Relaxed surfaces of TlBiHf4B8Ta2 (C2/c)

Miller indices refer to the conventional cell with roughly a = 4.6 Å, b = 43.8 Å, c = 6.3 Å, beta = 133.0°. A slab's termination, or an adsorbate's site, needn't be the most stable one. Unless it was free, the lattice is the bulk crystal's, which may come from another functional.

A (010) slab (16 B, 2 Bi, 8 Hf, 4 Ta and 2 Tl atoms), relaxed in r2SCAN:
32
Lattice="4.5871 0 0 -0.3201 4.5756 0 0 0 34.4357" pbc="T T F"
Tl 1.067 1.144 7.6
Bi 3.2 3.432 8.728
Hf 3.36 1.144 10.905
Hf 0.907 3.432 10.905
B 1.067 1.144 11.812
B 3.2 3.432 11.906
B 0 0 12.72
B 2.133 2.287 12.72
Hf 4.424 2.291 13.657
Hf 1.977 4.572 13.657
B 0.003 0.004 14.609
B 2.131 2.284 14.609
B 1.067 1.144 15.56
B 3.2 3.432 15.551
Ta 3.36 1.144 16.31
Ta 0.907 3.432 16.309
Ta 1.067 1.144 18.127
Ta 3.2 3.432 18.126
B 3.36 1.144 18.884
B 0.907 3.432 18.876
B -0.157 2.292 19.827
B 1.971 4.572 19.827
Hf 4.584 0.003 20.779
Hf 2.137 2.284 20.779
B -0.16 2.288 21.716
B 1.973 4.575 21.716
B 3.36 1.144 22.53
B 0.907 3.432 22.623
Hf 1.067 1.144 23.531
Hf 3.2 3.432 23.531
Bi 3.36 1.144 25.708
Tl 0.907 3.432 26.836

A (001) slab (48 B, 6 Bi, 24 Hf, 12 Ta and 6 Tl atoms), relaxed in r2SCAN:
96
Lattice="4.5871 0 0 -2.2935 21.9202 0 0 0 28.7342" pbc="T T F"
Hf 2.124 14.5 7.597
B -0.103 15.347 7.649
B -0.101 13.632 7.688
Tl 1.141 2.537 8.273
Bi -1.231 18.935 8.441
Hf 3.339 4.831 8.636
B 1.102 5.598 8.645
B -1.232 12.625 8.591
B -1.235 16.283 8.588
B 1.098 9.566 8.685
Ta 3.39 10.187 8.694
Hf 1.055 17.151 8.677
Ta 1.08 11.951 8.778
B -0.003 6.572 9.602
Hf 2.289 7.523 9.648
B 0.003 8.463 9.585
B 2.291 13.631 9.86
Hf -0.004 14.553 9.929
B 2.293 15.473 9.869
Bi 3.53 2.409 10.719
B 3.517 5.746 10.794
Tl 1.218 20.41 10.838
Hf 1.21 4.734 10.852
B 3.528 9.37 10.889
Ta 1.234 10.128 10.94
Ta -1.066 11.934 10.976
B 1.23 12.667 11.014
B 1.224 16.403 11.013
Hf -1.069 17.28 11.021
B 2.442 6.535 11.945
Hf 0.157 7.458 11.967
B 2.449 8.391 11.986
B 0.158 13.607 12.16
Hf 2.446 14.554 12.181
B 0.163 15.488 12.19
Tl 1.382 1.245 13.09
Hf 3.673 4.681 13.084
B 1.385 5.59 13.115
B 1.39 9.325 13.187
Ta -0.91 10.075 13.204
Ta 1.393 11.895 13.259
B -0.905 12.639 13.283
B -0.903 16.288 13.343
Hf 1.387 17.271 13.347
Bi -0.898 19.441 13.351
B 0.314 6.471 14.26
Hf 2.617 7.406 14.268
B 0.322 8.35 14.291
B 2.612 13.57 14.444
Hf 0.317 14.514 14.466
B 2.62 15.449 14.474
Bi 3.832 2.48 15.384
Hf 1.546 4.65 15.387
B 3.837 5.632 15.391
B -0.748 9.281 15.452
Ta 1.541 10.025 15.475
Ta -0.743 11.845 15.53
B 1.544 12.595 15.547
B 1.548 16.33 15.619
Tl 1.552 20.675 15.644
Hf -0.739 17.239 15.651
B 2.771 6.432 16.544
Hf 0.487 7.366 16.553
B 2.776 8.313 16.574
B 0.485 13.529 16.749
Hf 2.777 14.462 16.768
B 0.492 15.385 16.789
Hf 4.003 4.64 17.714
B 1.71 5.518 17.721
B 1.704 9.254 17.72
Ta -0.588 9.986 17.758
Ta 1.7 11.793 17.794
B -0.595 12.551 17.845
Tl 1.716 1.511 17.896
B -0.583 16.174 17.94
Hf 1.724 17.187 17.882
Bi -0.596 19.511 18.015
Hf 2.938 7.367 18.805
B 0.64 6.447 18.865
B 0.643 8.29 18.874
B 2.931 13.458 19.149
Hf 0.645 14.397 19.087
B 2.937 15.348 19.132
Ta 1.854 9.969 19.956
Ta -0.456 11.733 20.041
B 1.835 12.354 20.049
Hf 1.878 4.769 20.057
B -0.418 5.637 20.146
B -0.421 9.296 20.143
B 1.832 16.322 20.089
Hf -0.405 17.09 20.098
Bi 4.165 2.985 20.293
Tl 1.792 19.383 20.461
B 3.034 8.288 21.047
B 3.037 6.573 21.085
Hf 0.809 7.42 21.137

A (13-1) slab (48 B, 6 Bi, 24 Hf, 12 Ta and 6 Tl atoms), relaxed in r2SCAN with the first 47 atoms held:
96
Lattice="4.5868 0 0 0.4802 22.9697 0 0 0 28.9459" pbc="T T F"
B 4.321 15.8 11.722
Bi 1.707 0.026 11.867
Hf 1.867 7.516 11.919
B 3.09 11.389 11.908
Ta 2.027 15.088 11.945
B 3.254 18.852 11.965
Hf 0.797 10.48 12.187
Hf 0.964 17.959 12.248
B 3.094 9.587 12.469
Ta 4.321 13.351 12.489
B 3.257 17.05 12.527
Hf 4.481 20.923 12.516
Bi 4.16 5.444 12.568
B 2.027 12.639 12.712
B 2.187 19.976 12.812
Tl 4.16 1.891 13.68
B 2.027 9.061 13.833
B 2.187 16.491 13.904
Hf 4.321 8.2 14.102
B 0.964 12.071 14.086
Ta 4.481 15.771 14.129
B 1.12 19.536 14.149
Hf 3.257 11.166 14.375
Hf 3.411 18.641 14.426
B 0.961 10.271 14.652
Ta 2.187 14.036 14.672
B 1.117 17.735 14.716
Hf 2.347 21.607 14.699
B 4.481 13.315 14.898
B 4.641 20.745 14.969
Tl 2.027 4.946 15.121
B 4.481 9.83 15.989
B 4.641 17.168 16.089
Bi 2.027 1.393 16.234
Hf 2.187 8.883 16.286
B 3.41 12.757 16.275
Ta 2.347 16.456 16.312
B 3.574 20.219 16.332
Hf 1.117 11.848 16.554
Hf 1.284 19.326 16.615
B 3.414 10.955 16.836
Bi 4.481 6.811 16.935
Ta 4.641 14.718 16.856
B 3.577 18.417 16.894
Hf 4.801 22.29 16.883
B 2.347 14.006 17.079
B 2.507 21.343 17.179
Bi 1.862 20.936 7.345
B 2.992 17.281 7.704
Hf 0.632 16.459 7.922
Hf 4.15 19.317 8.119
B 2.994 15.663 8.278
B 1.859 18.472 8.295
Tl 3.858 0.077 9.285
B 1.75 7.735 9.539
B 1.866 14.979 9.46
Hf 3.984 7.008 9.765
B 0.709 10.783 9.799
Ta 4.17 14.402 9.822
B 0.8 18.098 9.771
Hf 2.927 9.852 9.963
Tl 1.769 4.659 10.118
Hf 3.091 17.238 10.115
B 0.649 8.993 10.16
B 0.799 16.338 10.342
Hf 2.023 20.18 10.305
B 4.165 11.98 10.414
Ta 1.871 12.666 10.374
B 4.317 19.342 10.565
B 4.159 8.498 11.556
B 2.353 10.461 18.238
B 2.498 17.852 18.259
Tl 4.39 2.335 18.526
Hf 4.635 9.599 18.477
B 1.281 13.44 18.491
Ta 4.793 17.118 18.464
B 1.447 20.909 18.6
Hf 3.57 12.559 18.719
Hf 3.735 19.998 18.842
B 1.272 11.675 19.043
Ta 2.502 15.412 18.996
Hf 2.688 22.846 19.016
B 4.798 14.712 19.247
B 1.437 19.126 19.203
B 4.925 22.126 19.234
Tl 2.306 6.711 19.506
B 4.941 18.359 20.429
B 4.794 11.277 20.508
Ta 2.634 17.749 20.591
Hf 2.507 10.435 20.668
B 3.728 14.158 20.816
Hf 1.448 13.306 20.93
B 3.673 12.425 21.139
Ta 0.345 16.109 21.115
B 2.626 15.523 21.341
Bi 0.198 8.823 21.441

A (11-2) slab (64 B, 8 Bi, 32 Hf, 16 Ta and 8 Tl atoms), relaxed in r2SCAN with the first 48 atoms held:
128
Lattice="6.7095 0 0 1.6775 21.9759 0 0 0 26.8189" pbc="T T F"
B 1.677 12.584 11.187
B 5.032 12.592 11.188
Hf 3.359 14.482 11.323
Hf 6.705 14.482 11.322
B 5.032 16.235 11.448
B 1.677 16.324 11.454
Bi 5.032 19.391 11.673
Tl 1.677 20.625 11.761
Tl 3.355 1.128 11.938
Bi 6.709 2.363 12.026
B 3.355 5.429 12.245
B 6.709 5.519 12.251
Hf 1.673 7.271 12.376
Hf 5.036 7.271 12.376
B 3.355 9.169 12.512
B 6.709 9.161 12.511
Ta 3.355 11.729 12.694
Ta 6.709 11.728 12.694
B 1.677 13.423 12.811
B 5.033 13.423 12.819
B 1.677 15.306 12.949
B 5.032 15.306 12.95
Hf 3.355 17.113 13.078
Hf 6.709 17.113 13.078
Hf 1.677 4.418 13.741
Hf 5.032 4.418 13.741
B 3.355 6.225 13.869
B 6.709 6.225 13.87
B 3.354 8.108 14
B 6.71 8.107 14.008
Ta 1.677 9.803 14.125
Ta 5.032 9.802 14.125
B 1.677 12.369 14.308
B 5.032 12.362 14.307
Hf 3.351 14.26 14.443
Hf 6.713 14.26 14.443
B 1.677 16.012 14.568
B 5.032 16.101 14.574
Bi 1.677 19.168 14.793
Tl 5.032 20.403 14.881
Tl 6.709 0.905 15.058
Bi 3.354 2.14 15.146
B 6.709 5.207 15.365
B 3.354 5.296 15.371
Hf 1.681 7.048 15.497
Hf 5.028 7.048 15.496
B 3.354 8.939 15.631
B 6.709 8.946 15.632
Tl 5.033 18.158 6.651
Hf 1.618 5.286 7.361
Hf 5.09 5.286 7.36
B 3.355 6.826 7.633
B 6.708 6.89 7.648
B 3.354 8.669 7.787
B 6.71 8.687 7.797
Bi 1.678 18.78 7.945
Ta 1.678 10.291 7.953
Ta 5.031 10.287 7.952
Hf 3.361 14.629 8.115
Hf 6.703 14.629 8.115
B 1.678 12.767 8.183
B 5.032 12.766 8.18
B 1.678 16.339 8.314
B 5.032 16.343 8.392
Tl 6.709 2.326 8.474
Bi 3.354 3.157 8.601
B 3.354 5.765 9.087
B 6.71 5.769 9.101
Hf 1.677 7.602 9.206
Hf 5.032 7.602 9.205
B 3.355 9.464 9.411
B 6.709 9.478 9.414
Ta 3.355 11.933 9.546
Ta 6.709 11.938 9.548
B 5.031 13.638 9.688
B 1.678 13.657 9.68
B 5.032 15.449 9.837
B 1.678 15.498 9.819
Hf 3.379 17.28 9.862
Hf 6.686 17.28 9.861
Hf 1.638 4.728 10.611
Hf 5.07 4.728 10.611
B 3.355 6.466 10.74
B 6.709 6.514 10.739
B 3.355 8.336 10.884
B 6.709 8.354 10.883
Ta 1.677 10.04 11.002
Ta 5.032 10.041 11.003
Ta 3.354 11.49 15.816
Ta 6.71 11.491 15.817
B 1.678 13.177 15.936
B 5.032 13.195 15.935
B 1.677 15.017 16.08
B 5.032 15.064 16.079
Hf 3.316 16.803 16.208
Hf 6.748 16.803 16.207
Hf 1.701 4.251 16.958
Hf 5.008 4.25 16.957
B 6.709 6.033 17
B 3.355 6.081 16.982
B 3.355 7.893 17.131
B 6.709 7.873 17.139
Ta 1.677 9.592 17.271
Ta 5.031 9.597 17.273
B 1.677 12.053 17.405
B 5.032 12.067 17.408
Hf 3.354 13.929 17.614
Hf 6.71 13.928 17.613
B 1.677 15.761 17.717
B 5.032 15.766 17.731
Bi 5.032 18.374 18.218
Tl 1.678 19.204 18.345
B 3.354 5.188 18.427
B 6.709 5.191 18.505
B 3.355 8.764 18.639
B 6.709 8.763 18.636
Hf 1.683 6.902 18.704
Hf 5.026 6.902 18.704
Bi 6.709 2.75 18.874
Ta 3.355 11.244 18.867
Ta 6.708 11.239 18.866
B 1.677 12.843 19.022
B 5.032 12.861 19.032
B 1.678 14.641 19.171
B 5.032 14.705 19.185
Hf 3.297 16.245 19.459
Hf 6.768 16.245 19.458
Tl 3.353 3.373 20.168

A (041) slab (80 B, 10 Bi, 40 Hf, 20 Ta and 10 Tl atoms), relaxed in r2SCAN:
160
Lattice="4.5871 0 0 1.6533 23.7537 0 0 0 36.3123" pbc="T T F"
Bi 3.22 4.543 7.321
B 4.334 8.07 8.042
B 0.788 11.147 8.2
Hf 0.911 6.045 8.284
Hf 1.971 8.924 8.354
B 3.214 6.864 8.539
Ta 3.068 11.705 8.453
B 4.277 9.753 8.56
B 4.165 15.221 8.831
B 5.205 18.264 8.855
Tl 1.141 2.203 8.956
Hf 1.796 16.124 9.066
Hf 2.848 18.965 9.138
Ta 5.342 13.298 9.218
B 3.037 13.988 9.327
B 4.1 16.953 9.342
Tl 5.231 21.218 9.599
B 2.148 7.094 10.039
B 3.206 10.127 10.19
Hf 3.376 4.967 10.358
Hf 4.437 7.936 10.465
Ta 0.915 10.779 10.516
B 1.071 5.8 10.697
B 2.139 8.78 10.795
B 3.025 17.306 10.785
B 1.967 14.417 10.86
Ta 3.194 12.431 11.235
Hf 5.306 18.199 11.236
Hf 4.256 15.283 11.262
Bi 3.532 2.022 11.487
B 5.49 13.096 11.547
B 1.957 16.124 11.555
Bi 3.058 20.331 11.998
B 4.598 6.135 12.149
B 1.079 9.173 12.29
Hf 1.234 4.015 12.42
Hf 2.304 6.985 12.53
Ta 3.362 9.857 12.58
B 3.528 4.92 12.846
B 4.595 7.847 12.912
B 4.424 13.519 12.968
B 5.498 16.529 13.019
Tl 1.355 -0.002 13.068
Ta 1.063 11.513 13.331
Hf 2.129 14.39 13.347
Hf 3.193 17.346 13.356
B 3.354 12.192 13.635
B 4.419 15.243 13.712
B 2.46 5.184 14.226
B 3.529 8.235 14.358
Hf 3.682 3.064 14.506
Hf 4.751 6.038 14.609
Tl 5.486 20.417 14.571
Ta 1.233 8.921 14.667
B 1.392 3.883 14.889
B 2.455 6.904 15.001
B 2.292 12.599 15.066
B 3.361 15.542 15.096
Ta 3.517 10.584 15.408
Hf 4.586 13.475 15.44
Hf 5.652 16.447 15.474
Bi 3.84 0.155 15.728
B 1.223 11.268 15.716
B 2.291 14.33 15.816
B 0.323 4.24 16.308
Bi 3.356 18.441 16.295
B 1.39 7.304 16.437
Hf 1.549 2.12 16.616
Hf 2.619 5.095 16.696
Ta 3.682 7.989 16.746
B 3.843 3.021 17.016
B 4.911 5.967 17.08
B 4.751 11.675 17.143
B 1.23 14.698 17.235
Tl 3.363 21.904 17.427
Ta 1.386 9.65 17.489
Hf 2.455 12.541 17.534
Hf 3.522 15.517 17.595
B 3.679 10.344 17.797
B 4.745 13.4 17.912
B 2.776 3.302 18.4
B 3.842 6.359 18.515
Hf 3.999 1.185 18.717
Hf 0.479 4.162 18.778
Ta 1.548 7.052 18.823
Tl 5.811 18.553 18.885
B 1.704 2.005 19.077
B 2.77 5.028 19.169
B 2.61 10.736 19.232
B 3.678 13.681 19.297
Ta 3.839 8.714 19.566
Hf 4.902 11.608 19.616
Hf 1.385 14.583 19.696
B 1.544 9.399 19.875
B 2.611 12.463 20.004
Bi 5.818 22.015 20.017
B 0.643 2.373 20.496
B 1.71 5.434 20.596
Bi 3.681 16.548 20.585
Hf 1.869 0.256 20.838
Hf 2.935 3.228 20.873
Ta 4.004 6.119 20.905
B 4.16 1.16 21.216
B 0.642 4.103 21.246
B 5.066 9.799 21.312
B 1.542 12.819 21.424
Ta 1.7 7.781 21.646
Hf 2.77 10.665 21.703
Tl 3.688 20.039 21.741
Hf 3.838 13.638 21.806
B 3.992 8.468 21.954
B 5.061 11.518 22.086
B 3.102 1.46 22.6
B 4.167 4.51 22.678
Hf 0.805 2.312 22.965
Ta 1.87 5.19 22.981
Hf 5.981 23.11 22.956
Tl 1.578 16.705 23.244
B 2.023 0.173 23.294
B 3.097 3.184 23.344
B 2.925 8.856 23.4
B 3.993 11.783 23.466
Ta 4.159 6.845 23.732
Hf 5.217 9.717 23.782
Hf 1.699 12.687 23.892
B 1.854 7.53 24.022
B 2.923 10.567 24.164
Bi 1.529 20.125 24.314
B 0.977 0.579 24.758
B 2.031 3.606 24.765
Bi 3.989 14.68 24.826
Hf 3.265 1.419 25.051
Ta 4.327 4.272 25.077
Hf 3.869 22.258 25.076
B 0.967 2.286 25.452
B 0.795 7.923 25.517
B 6.149 23.15 25.528
B 1.863 10.903 25.616
Ta 2.019 5.924 25.796
Hf 3.084 8.766 25.847
Hf 4.145 11.735 25.954
B 4.315 6.575 26.123
B 0.786 9.608 26.273
Tl 3.944 19.239 26.713
B 4.484 2.715 26.986
B 5.074 23.503 26.97
Ta 2.179 3.405 27.094
Hf 1.138 0.579 27.246
Hf 1.739 21.492 27.174
Tl 1.793 14.499 27.356
B 3.356 1.482 27.481
B 3.969 22.193 27.458
B 3.244 6.949 27.752
B 4.307 9.839 27.773
Ta 4.453 4.997 27.859
Hf 0.963 7.779 27.958
Hf 2.023 10.658 28.029
B 2.145 5.555 28.113
B 3.187 8.632 28.271
Bi 4.301 12.16 28.992

A (17-1) slab (48 B, 6 Bi, 24 Hf, 12 Ta and 6 Tl atoms), relaxed in r2SCAN with the first 52 atoms held:
96
Lattice="4.5868 0 0 1.1205 27.1476 0 0 0 29.2662" pbc="T T F"
Hf 1.117 15.423 11.829
B 4.481 13.331 11.944
B 1.437 23.105 11.89
Ta 4.801 21.057 11.966
Tl 4.16 5.071 12.312
B 3.414 14.668 12.384
Hf 4 0.968 12.476
Hf 2.187 12.53 12.529
B 3.894 25.977 12.621
Tl 2.027 8.427 12.693
Ta 2.507 19.589 13.039
B 1.707 0.167 13.061
B 1.284 17.54 13.116
Hf 1.604 25.223 13.176
B 4.961 23.01 13.373
B 4.801 18.979 13.484
Hf 3.577 16.775 13.681
B 3.898 24.452 13.733
Bi 4.481 10.776 13.81
B 2.347 14.608 13.844
Ta 2.667 22.407 13.813
B 1.281 16.017 14.231
Hf 1.867 2.318 14.323
Hf 4.641 13.879 14.377
B 0.64 0.18 14.469
B 4.16 1.589 14.856
Bi 2.027 5.421 14.89
Ta 4.961 20.937 14.887
B 3.731 18.893 14.967
Hf 4.051 26.569 15.019
B 2.827 24.366 15.216
B 2.667 20.335 15.327
Hf 1.438 18.122 15.524
B 4.801 16.03 15.639
B 1.757 25.805 15.584
Ta 5.121 23.756 15.661
Tl 4.481 7.77 16.007
B 3.734 17.367 16.079
Hf 4.321 3.667 16.171
Hf 2.507 15.229 16.224
B 3.094 1.529 16.316
Tl 2.347 11.126 16.388
Ta 2.827 22.288 16.734
B 2.027 2.866 16.756
B 1.604 20.239 16.81
Hf 0.803 0.774 16.871
B 5.281 25.709 17.068
B 5.121 21.679 17.179
B 3.097 0.004 17.427
Hf 3.897 19.475 17.375
Bi 4.801 13.476 17.505
Ta 2.988 25.107 17.508
Bi 2.523 26.497 7.57
Tl 3.884 1.93 8.701
Hf 4.798 25.226 8.832
B 3.631 23.192 9.019
B 2.513 24.48 9.253
Hf 1.271 22.421 9.502
B 4.673 20.185 9.81
B 3.573 21.652 9.889
Ta 2.368 19.702 10.192
Hf 2.672 26.73 10.631
B 1.447 24.582 10.769
B 4.954 25.992 11.135
Bi 1.716 2.726 11.156
Ta 4.653 18.256 11.254
B 3.488 16.254 11.367
Hf 3.734 23.847 11.358
B 2.347 17.601 11.519
B 2.506 21.636 11.54
B 2.665 17.327 17.546
B 1.598 18.727 17.932
Hf 2.18 4.849 17.971
Hf 4.961 16.588 18.068
B 0.944 2.838 18.294
B 4.405 4.222 18.45
Ta 5.275 23.652 18.551
B 4.061 21.635 18.688
Hf 3.247 2.094 18.76
B 2.981 23.078 19.007
B 3.137 27.075 19.015
B 0.876 1.252 19.213
Hf 1.762 20.88 19.187
Ta 5.418 26.418 19.289
B 5.128 18.788 19.378
B 4.044 20.155 19.77
Tl 2.679 14.129 20.016
Hf 2.821 18.037 19.954
Ta 3.106 25 20.366
B 1.914 23.047 20.673
B 5.398 24.494 20.723
Hf 4.213 22.265 21.055
Bi 5.092 16.456 21.199
B 2.962 20.16 21.233
B 1.864 21.485 21.527
Hf 5.286 19.476 21.704

A (15-1) slab (48 B, 6 Bi, 24 Hf, 12 Ta and 6 Tl atoms), relaxed in r2SCAN with the first 38 atoms held:
96
Lattice="4.5868 0 0 0.8004 24.7257 0 0 0 28.1024" pbc="T T F"
Ta 2.187 15.791 11.844
B 2.027 10.747 11.896
Hf 3.257 12.914 12.058
B 4.481 15.122 12.193
Hf 4.321 9.946 12.313
B 3.574 22.171 12.385
B 0.961 12.082 12.489
Hf 4.801 24.306 12.561
B 4.641 19.124 12.685
Hf 1.284 21.341 12.821
Tl 4.16 3.662 13.012
Ta 2.347 18.463 13.03
B 2.507 23.427 13.021
B 3.577 20.496 13.257
B 3.41 14.815 13.647
Tl 2.027 6.923 13.891
B 4.481 11.884 13.883
Ta 4.641 16.849 13.873
Hf 1.117 13.97 14.082
B 2.347 16.187 14.218
Hf 2.187 11.005 14.342
B 1.44 23.229 14.414
B 3.414 13.141 14.518
Hf 1.867 0.639 14.59
B 2.507 20.189 14.71
Hf 3.731 22.398 14.845
B 4.961 24.565 15.007
Ta 4.801 19.52 15.059
Bi 4.481 9.079 15.347
B 1.437 21.557 15.29
Bi 2.027 3.623 15.613
B 1.284 15.871 15.67
Ta 2.507 17.908 15.901
B 2.347 12.864 15.952
Hf 3.577 15.031 16.115
B 4.801 17.239 16.25
Hf 4.641 12.063 16.37
B 3.894 24.288 16.442
Bi 2.197 23.444 7.462
B 3.31 19.953 8.407
Hf 4.474 21.992 8.526
B 4.36 16.87 8.751
Hf 0.951 19.117 8.763
B 2.19 21.194 8.831
Tl 3.873 1.043 8.96
Ta 2.055 16.329 9.044
B 3.258 18.298 9.041
B 3.169 12.779 9.668
B 4.213 9.783 9.863
Ta 4.343 14.753 9.885
Tl 1.857 4.732 10.004
Hf 0.809 11.896 10.001
B 2.039 14.073 10.054
Hf 1.857 9.075 10.189
B 3.087 11.074 10.323
B 1.129 21.066 10.34
Hf 2.35 23.208 10.533
B 2.191 18.034 10.666
Bi 4.158 7.295 10.768
Hf 3.414 20.249 10.816
B 4.632 22.405 10.919
Ta 4.487 17.392 11.031
B 1.117 19.421 11.191
Bi 1.716 1.529 11.541
B 0.977 13.758 11.611
B 1.278 14.2 16.55
Hf 4.341 1.637 16.631
B 4.957 21.233 16.726
Hf 1.601 23.443 16.845
Ta 2.666 20.584 17.085
B 2.033 0.775 17.158
B 3.892 22.602 17.312
B 3.739 16.964 17.733
Ta 4.952 18.979 17.898
Tl 4.46 4.747 18.026
Tl 2.366 9.286 17.956
B 4.807 14.047 17.985
Hf 1.44 16.142 18.112
B 2.66 18.342 18.265
Hf 2.499 13.208 18.444
B 0.957 0.526 18.622
B 3.723 15.337 18.58
Hf 2.216 2.56 18.655
B 2.82 22.282 18.872
B 4.443 1.869 19.007
Ta 5.099 21.59 19.032
Hf 4.062 24.441 18.954
B 1.688 23.552 19.269
Bi 4.77 11.441 19.444
B 1.593 18.058 19.909
Ta 2.785 20.034 19.898
B 2.639 15.118 20.027
Hf 3.893 17.227 20.165
B 5.074 19.479 20.175
Hf 4.964 14.363 20.384
B 1.541 16.381 20.517

A (15-1) slab (80 B, 10 Bi, 40 Hf, 20 Ta and 10 Tl atoms), relaxed in r2SCAN with the first 38 atoms held:
160
Lattice="4.5868 0 0 0.8004 24.7257 0 0 0 36.2157" pbc="T T F"
Ta 2.507 17.908 15.901
B 2.347 12.864 15.952
Hf 3.577 15.031 16.115
B 4.801 17.239 16.25
Hf 4.641 12.063 16.37
B 3.894 24.288 16.442
B 1.281 14.199 16.546
Hf 4.321 1.698 16.618
B 4.961 21.241 16.742
Hf 1.604 23.458 16.878
B 2.027 0.818 17.077
Tl 4.481 5.779 17.069
Ta 2.667 20.58 17.087
B 3.898 22.613 17.313
B 3.731 16.932 17.703
Tl 2.347 9.04 17.948
B 4.801 14.002 17.939
Ta 4.961 18.966 17.929
Hf 1.438 16.087 18.139
B 2.667 18.304 18.275
Hf 2.507 13.122 18.398
B 0.96 0.621 18.471
Hf 2.187 2.756 18.646
B 3.734 15.258 18.575
B 2.827 22.306 18.767
Hf 4.051 24.515 18.902
B 4.481 1.956 19.064
Ta 5.121 21.637 19.116
B 1.757 23.674 19.346
Bi 4.801 11.197 19.403
Bi 2.347 5.74 19.67
B 1.604 17.988 19.727
B 2.667 14.981 20.009
Ta 2.827 20.025 19.957
Hf 3.897 17.148 20.171
B 5.121 19.356 20.307
Hf 4.961 14.18 20.427
B 3.414 1.679 20.499
Bi 2.205 23.423 7.455
B 3.314 19.953 8.407
Hf 4.481 21.986 8.528
B 4.357 16.891 8.752
Hf 0.954 19.123 8.77
B 2.195 21.189 8.827
Tl 3.874 1.049 8.873
Ta 2.051 16.354 9.043
B 3.262 18.308 9.036
B 3.151 12.856 9.656
B 4.195 9.892 9.778
Ta 4.332 14.801 9.899
Hf 0.791 11.983 9.952
Hf 1.841 9.179 10.072
B 2.028 14.131 10.057
B 3.078 11.165 10.27
B 1.131 21.054 10.343
Hf 2.358 23.187 10.528
Bi 4.154 7.436 10.564
B 2.19 18.038 10.676
Hf 3.42 20.242 10.819
B 4.641 22.389 10.92
Ta 4.486 17.406 11.042
B 1.122 19.42 11.198
Tl 1.837 4.813 11.323
Bi 1.722 1.436 11.438
B 0.963 13.794 11.611
B 2.013 10.826 11.786
Ta 2.181 15.804 11.859
Hf 3.245 12.955 12.073
Hf 4.302 10.037 12.243
B 4.475 15.149 12.214
B 0.943 12.129 12.424
B 3.583 22.148 12.392
Hf 4.808 24.279 12.542
B 4.652 19.122 12.714
Hf 1.289 21.323 12.823
Ta 2.348 18.46 13.043
B 2.514 23.408 13.017
Tl 4.177 3.241 13.302
B 3.582 20.488 13.256
Tl 2.154 7.236 13.644
B 3.408 14.827 13.663
B 4.488 11.899 13.87
Ta 4.637 16.85 13.888
Hf 1.114 13.975 14.089
B 2.342 16.196 14.23
Hf 2.174 11.035 14.307
B 1.446 23.223 14.415
B 3.407 13.149 14.514
Hf 1.867 0.636 14.568
B 2.516 20.186 14.722
Hf 3.737 22.395 14.846
B 4.964 24.547 15.005
Ta 4.808 19.521 15.07
Bi 4.492 9.069 15.288
B 1.441 21.553 15.285
Bi 2.013 3.687 15.632
B 1.285 15.874 15.68
B 1.599 16.317 20.604
Hf 4.637 3.818 20.694
B 5.284 23.358 20.788
Hf 1.121 0.852 20.927
B 2.346 2.938 21.136
Ta 2.992 22.695 21.137
Tl 4.795 7.838 21.194
B 3.416 0.003 21.356
B 4.049 19.049 21.763
B 0.53 16.125 21.995
Ta 0.69 21.079 21.975
Tl 2.691 11.153 22.083
Hf 1.753 18.203 22.196
B 2.981 20.42 22.32
B 1.286 2.727 22.531
Hf 2.824 15.236 22.464
B 4.048 17.376 22.629
Hf 2.513 4.852 22.741
B 3.152 24.412 22.805
Hf 3.577 1.898 22.952
B 0.207 4.054 23.137
Ta 0.856 23.75 23.152
B 1.28 1.053 23.386
Bi 0.538 13.292 23.496
B 1.92 20.111 23.781
Bi 2.657 7.915 23.857
Ta 3.146 22.144 23.992
B 2.982 17.112 24.077
Hf 4.211 19.272 24.23
B 0.844 21.481 24.329
Hf 0.687 16.305 24.479
B 3.747 3.744 24.624
B 1.912 18.441 24.663
B 0.216 0.722 24.83
Hf 0.4 5.835 24.801
Hf 1.448 2.922 24.973
Ta 2.511 0.077 25.183
B 2.678 4.973 25.312
B 3.737 2.084 25.433
B 4.377 21.198 25.836
Tl 2.959 13.488 26.021
Ta 1.009 23.201 25.999
Tl 0.458 8.979 26.121
B 0.857 18.28 26.1
Hf 2.076 20.379 26.221
B 3.301 22.57 26.366
Hf 3.135 17.45 26.554
B 4.36 19.572 26.69
B 1.603 4.716 26.775
Hf 2.852 6.739 26.829
B 2.665 1.752 26.991
Ta 0.361 1.069 27.143
Hf 3.907 3.906 27.108
B 0.497 6.059 27.171
B 1.536 3.018 27.401
Bi 0.825 15.713 27.535
B 2.23 22.283 28.018
Ta 3.432 24.248 28.006
B 3.278 19.351 28.135
Hf 4.531 21.458 28.274
B 1.129 23.697 28.284
Hf 1.017 18.611 28.503
B 2.183 20.617 28.626
